Relaxed surfaces of Sr2Mn2OSe2F2 (I4/mmm)

Miller indices refer to the conventional cell with roughly a = 4.1 Å, c = 18.6 Å. A slab's termination, or an adsorbate's site, needn't be the most stable one. Unless it was free, the lattice is the bulk crystal's, which may come from another functional.

A (103) slab (20 F, 20 Mn, 10 O, 20 Se and 20 Sr atoms), relaxed in r2SCAN with the first 34 atoms held:
90
Lattice="4.1307 0 0 0 22.6432 0 0 0 32.686" pbc="T T F"
Sr 0 0.544 12.991
Sr 2.065 11.865 12.991
F 2.065 1.705 13.75
F 0 13.026 13.75
Se 0 9.514 13.921
Se 2.065 20.835 13.921
Mn 0 6.8 14.614
O 2.065 6.8 14.614
O 0 18.122 14.614
Mn 2.065 18.122 14.614
Se 0 4.087 15.308
Se 2.065 15.409 15.308
F 0 0.574 15.479
F 2.065 11.896 15.479
Sr 2.065 1.736 16.238
Sr 0 13.057 16.238
Mn 2.065 5.67 16.343
Mn 0 16.992 16.343
Sr 2.065 9.605 16.448
Sr 0 20.926 16.448
F 0 10.766 17.207
F 2.065 22.087 17.207
Se 0 7.253 17.378
Se 2.065 18.575 17.378
Mn 0 4.54 18.072
O 2.065 4.54 18.072
O 0 15.861 18.072
Mn 2.065 15.861 18.072
Se 0 1.827 18.765
Se 2.065 13.148 18.765
F 2.065 9.635 18.936
F 0 20.957 18.936
Sr 0 10.797 19.695
Sr 2.065 22.118 19.695
Mn 2.065 0.056 7.98
O 0 0.408 8.042
Se 2.065 20.08 8.317
Se 0 8.598 8.525
F 0 4.907 8.551
F 2.065 16.46 8.634
Sr 2.065 6.16 9.228
Sr 0 17.698 9.345
Mn 2.065 10.058 9.434
Mn 0 21.463 9.357
Sr 0 2.667 9.568
Sr 2.065 14.244 9.71
F 2.065 3.842 10.184
Se 0 11.88 10.169
F 0 15.372 10.291
Se 2.065 0.454 10.601
Mn 0 9.029 11.098
O 0 20.309 11.107
Mn 2.065 20.379 11.116
O 2.065 9.258 11.318
Se 0 6.345 11.827
Se 2.065 17.667 11.844
F 0 2.848 12.02
F 2.065 14.204 12.089
Sr 2.065 4.008 12.758
Mn 2.065 7.985 12.91
Sr 0 15.367 12.855
Mn 0 19.275 12.89
Mn 2.065 3.386 19.796
Sr 2.065 7.295 19.831
Mn 0 14.676 19.776
Sr 0 18.654 19.928
F 0 8.457 20.597
F 2.065 19.814 20.666
Se 0 4.995 20.842
Se 2.065 16.316 20.859
O 0 13.403 21.368
Mn 0 2.282 21.57
O 2.065 2.353 21.579
Mn 2.065 13.633 21.588
Se 0 22.208 22.085
F 2.065 7.29 22.395
Se 2.065 10.782 22.517
F 0 18.82 22.502
Sr 0 8.418 22.976
Sr 2.065 19.994 23.118
Mn 2.065 1.199 23.329
Sr 2.065 4.964 23.341
Mn 0 12.604 23.252
Sr 0 16.501 23.458
F 0 6.202 24.052
F 2.065 17.754 24.135
Se 2.065 14.064 24.161
Se 0 2.582 24.369
O 2.065 22.254 24.644
Mn 0 22.605 24.706

A (105) slab (8 F, 8 Mn, 4 O, 8 Se and 8 Sr atoms), relaxed in r2SCAN with the first 16 atoms held:
36
Lattice="4.1277 0 0 -2.0638 14.0207 0 0 0 25.8789" pbc="T T F"
F 0 4.732 11.193
Sr 0 2.272 11.568
Se 0 8.182 11.896
Mn 0 10.983 11.892
O 2.064 10.983 11.892
Se 0 13.783 11.887
Sr 2.064 5.672 12.216
F 2.064 3.213 12.59
Mn 2.064 9.464 13.289
F 0 1.694 13.987
Sr 2.064 13.255 14.362
Se 0 5.144 14.69
Mn 0 7.945 14.686
O 2.064 7.945 14.686
Se 0 10.745 14.682
Sr 2.064 2.635 15.01
Mn 0 1.598 7.849
F 0 7.825 8.44
Se 2.064 2.995 8.792
Sr 0 5.473 8.926
Se 0 11.352 9.073
Mn 0 14.016 9.243
O 0 0.259 9.305
Sr 2.064 8.878 9.465
F 2.064 6.346 9.743
Mn 2.064 12.45 10.45
F 2.064 0.128 15.268
Mn 2.064 6.527 16.185
F 2.064 12.722 16.797
O 2.064 5.028 17.249
Sr 2.064 10.28 17.231
Mn 0 4.635 17.366
Se 0 7.76 17.373
Se 0 2.073 17.471
Sr 0 13.797 17.636
F 0 11.341 18.161

A (107) slab (20 F, 20 Mn, 10 O, 20 Se and 20 Sr atoms), relaxed in r2SCAN:
90
Lattice="8.2553 0 0 -2.0638 17.286 0 0 0 26.7326" pbc="T T F"
Mn 0 1.814 8.209
F 2.065 10.069 8.21
F 6.19 10.071 8.237
Se 0 14.622 8.408
Se 4.128 14.617 8.405
Sr 2.062 12.273 8.778
Sr 6.193 12.28 8.793
Se 2.072 2.824 8.931
Se 6.184 2.818 8.951
O -0.003 0.092 9.051
Mn 2.157 0.069 9.102
Mn 6.1 0.056 9.09
F -0.006 7.577 9.181
F 4.133 7.562 9.16
O 4.13 0.079 9.356
Sr 4.133 5.206 9.389
Sr -0.007 5.225 9.457
Mn 2.065 15.47 9.891
Mn 6.193 15.504 9.925
Sr 2.067 8.597 10.027
Sr 6.187 8.599 10.053
F 2.08 5.997 10.351
F 6.174 5.997 10.378
Se 0.011 11.077 10.744
Se 4.117 11.078 10.742
O 6.192 13.748 11.06
O 2.064 13.782 11.097
Mn 4.131 13.891 11.25
Mn -0.002 13.904 11.26
Sr 4.145 1.706 11.537
F 4.136 4.234 11.551
F -0.011 4.274 11.628
Sr -0.024 1.788 11.711
Se -0.074 16.577 11.708
Se 4.199 16.565 11.7
Mn 2.061 12.153 12.4
Mn 6.195 12.157 12.403
F 2.087 2.562 12.679
Sr 2.082 5.079 12.723
F 6.167 2.59 12.754
Sr 6.171 5.086 12.768
Se 0.005 7.58 12.801
Se 4.123 7.584 12.802
Mn 0 10.387 13.366
O 2.064 10.392 13.38
Mn 4.128 10.387 13.366
O 6.191 10.381 13.353
Se -0.005 13.194 13.932
Se 4.133 13.189 13.93
F 4.152 0.897 13.979
Sr 2.084 15.687 13.965
Sr 6.173 15.694 14.009
F -0.023 0.925 14.053
Mn 2.061 8.616 14.33
Mn 6.194 8.62 14.333
Sr 2.088 1.699 15.021
Se 0.074 4.196 15.025
Se 4.056 4.208 15.033
F 0.011 16.499 15.105
Sr 6.174 1.781 15.195
F 4.119 16.539 15.181
Mn 0.002 6.869 15.472
Mn 4.124 6.882 15.483
O 6.192 6.991 15.636
O 2.063 7.025 15.673
Se -0.011 9.696 15.988
Se 4.138 9.696 15.99
F 2.081 14.776 16.355
F 6.176 14.776 16.382
Sr 2.069 12.174 16.679
Sr 6.188 12.177 16.706
Mn 2.062 5.269 16.808
Mn 6.191 5.303 16.842
Sr 0.007 15.549 17.275
Sr 4.122 15.567 17.343
O 6.19 3.408 17.376
Mn -0.093 3.418 17.631
Mn 4.219 3.431 17.642
F 0.006 13.197 17.552
F 4.123 13.212 17.572
O 2.067 3.395 17.681
Se -0.008 0.664 17.802
Se 4.135 0.67 17.781
Sr 2.062 8.493 17.94
Sr 6.194 8.5 17.955
Se 0 6.151 18.324
Se 4.127 6.156 18.328
Mn 2.064 1.673 18.523
F 2.066 10.702 18.495
F 6.191 10.704 18.522

A (118) slab (24 F, 24 Mn, 12 O, 24 Se and 24 Sr atoms), relaxed in r2SCAN:
108
Lattice="11.6748 0 0 2.9187 15.0464 0 0 0 26.4473" pbc="T T F"
Se 2.886 11.739 8.124
Se 8.768 12.139 8.069
O 11.676 0.248 8.414
Sr 3.005 4.605 8.586
Sr 8.662 4.555 8.586
F 10.088 6.441 8.591
F 1.57 6.472 8.591
F 4.324 6.534 8.707
F 7.352 6.497 8.706
Se 8.395 1.249 8.844
Se 3.285 1.253 8.826
Mn 4.357 14.129 8.819
Mn 13.2 14.072 8.803
Mn 7.298 14.05 8.939
Mn 10.223 14.041 8.936
Sr 8.755 8.502 9.088
Sr 2.915 8.58 9.07
Se 5.873 9.436 9.836
O 5.812 13.035 9.787
O 11.709 13.045 9.812
Se 11.642 9.359 9.916
Sr 11.666 1.899 10.166
F 1.398 4.038 10.209
F 10.253 4.039 10.233
Mn 13.175 11.649 10.342
Mn 4.331 11.659 10.286
Mn 7.278 11.651 10.341
Sr 5.838 2.118 10.443
F 4.445 4.184 10.392
F 7.24 4.182 10.41
Mn 10.247 11.646 10.372
Sr 11.671 6.147 10.452
Sr 5.833 6.327 10.679
O 2.925 10.337 11.236
O 8.756 10.407 11.19
Se 8.742 14.027 11.156
Se 2.947 13.87 11.279
Se 2.837 6.978 11.782
Se 8.826 7.006 11.8
Sr 11.691 14.842 12.091
F 1.447 1.822 12.17
F 10.214 1.836 12.189
Sr 5.827 14.853 12.197
F 4.354 1.854 12.314
F 7.325 1.866 12.332
Mn 7.271 9.449 12.302
Mn 10.241 9.434 12.326
Mn 4.415 9.478 12.338
Sr 2.868 3.827 12.354
Sr 8.792 3.832 12.384
Mn 13.126 9.438 12.355
Se 11.645 11.693 12.899
O 5.832 8.144 13.047
Se 5.875 11.668 12.959
O 11.68 8.361 13.4
Se 5.867 4.812 13.548
Se 11.638 4.837 13.489
Mn 1.422 7.027 14.109
Mn 4.387 7.067 14.093
Mn 7.271 7.07 14.121
Mn 10.242 7.055 14.145
Sr 2.969 12.678 14.094
Sr 8.72 12.673 14.064
F 10.187 14.639 14.115
F 13.158 14.651 14.133
Sr 11.686 1.652 14.25
F 4.39 14.683 14.277
F 7.298 14.669 14.258
Sr 5.822 1.663 14.356
Se 8.686 9.499 14.647
Se 3.001 9.527 14.666
Se 2.891 2.635 15.169
O 2.913 6.168 15.211
Se 8.771 2.477 15.292
O 8.756 6.098 15.257
Sr 11.679 10.178 15.768
Sr 5.841 10.358 15.996
F 10.273 12.323 16.037
Sr 11.674 14.386 16.005
Mn 4.337 4.855 16.105
Mn 7.265 4.859 16.075
Mn 10.234 4.854 16.106
F 13.067 12.321 16.056
Mn 1.507 4.846 16.161
F 4.44 12.467 16.239
F 7.259 12.466 16.214
Sr 5.847 14.606 16.281
Se 5.87 7.146 16.531
O 5.804 3.46 16.636
Se 11.64 7.069 16.612
O 11.7 3.47 16.66
Sr 2.923 7.925 17.377
Sr 8.757 8.003 17.359
Mn 7.289 2.464 17.511
Mn 10.214 2.455 17.508
Se 6.199 0.209 17.603
Se 11.309 0.205 17.621
Mn 1.481 2.376 17.628
Mn 4.313 2.433 17.645
F 10.16 10.007 17.742
F 13.188 9.971 17.74
F 4.268 10.033 17.856
F 7.424 10.064 17.857
Sr 2.832 11.9 17.862
Sr 8.85 11.95 17.861
O 2.918 1.21 18.033
Se 2.952 4.766 18.324
Se 8.744 4.366 18.378
